Tetragonal K2GeF2Cl4 from first principles

This crystal was modelled from Cs2GeF2Cl4 (I4/mmm; itself a constructed crystal) by replacing Cs by K.

Our DFT code relaxed the cell in r2SCAN, with our DFT code's soft PAW datasets, plane waves to 500 eV, Gaussian smearing of 0.02 eV. That geometry also served for the hybrid HSE06 (our DFT code). A copy was also relaxed with PBEsol (our DFT code).

Computing times, on virtual CPUs of a shared AMD EPYC server
Method | k-points | One run
r2SCAN (our DFT code) | 5×5×5 | 31 s on 1 CPU
PBEsol (our DFT code) | 5×5×5 | 20 s on 1 CPU
DD-RSH-CAM (our DFT code) | 3×3×3 | 71 s on 1 CPU
HSE06 (our DFT code) | 3×3×3 | 45 s on 1 CPU
One run is the wall time to compute the 9-atom cell from scratch, at fixed geometry with those k-points, plus any analysis of its bands, orbitals and charges, which differs between methods. One run of DD-RSH-CAM (our DFT code) leaves out the run for its permittivity. Semilocal runs correct the energies, forces and stresses of HSE06 (our DFT code) for a coarse k-mesh, and a single run's time leaves them out.

A machine-learned potential finds that this structure, once disturbed, distorts and gains at least 13 meV per atom. The HSE06 k-mesh is coarse, which can put its gap about 0.05 eV off.

The crystal is tetragonal (I4/mmm). Its primitive cell in fractional coordinates:
a, b, c = 6.574, 6.574, 6.574 Å; α, β, γ = 116.95°, 116.95°, 95.37°
F 0.2019 0.2019 0
F 0.7981 0.7981 0
Cl 0.2377 0.2377 0.4753
Cl 0.7623 0.7623 0.5247
Cl 0.2377 0.7623 0
Cl 0.7623 0.2377 0
Ge 0 0 0
K 0.75 0.25 0.5
K 0.25 0.75 0.5

Band gap (eV): r2SCAN gives 3.63, HSE06 gives 4.56, PBEsol gives 2.96
Formation energy (eV/atom): r2SCAN gives −2.039, PBEsol gives −1.869
Volume per atom (Å³): r2SCAN gives 23.24, PBEsol gives 23.07
Mean static permittivity: r2SCAN gives 7.2, PBEsol gives 8.7
Harmonic-mean electron mass (m_e): r2SCAN gives 0.665, HSE06 gives 0.621, PBEsol gives 0.638

In r2SCAN the gap is direct; the valence edge is mainly Cl p; the conduction edge is mainly Ge s and Cl p. The hybrid DD-RSH-CAM in our DFT code disagrees on the band gap, giving 7.16 eV. Local-orbital LDA in the program SIESTA disagrees on the volume per atom, giving 20.57 Å³.

At 0 K, r2SCAN finds it unstable, with imaginary vibration at the zone centre (down to 49i cm⁻¹).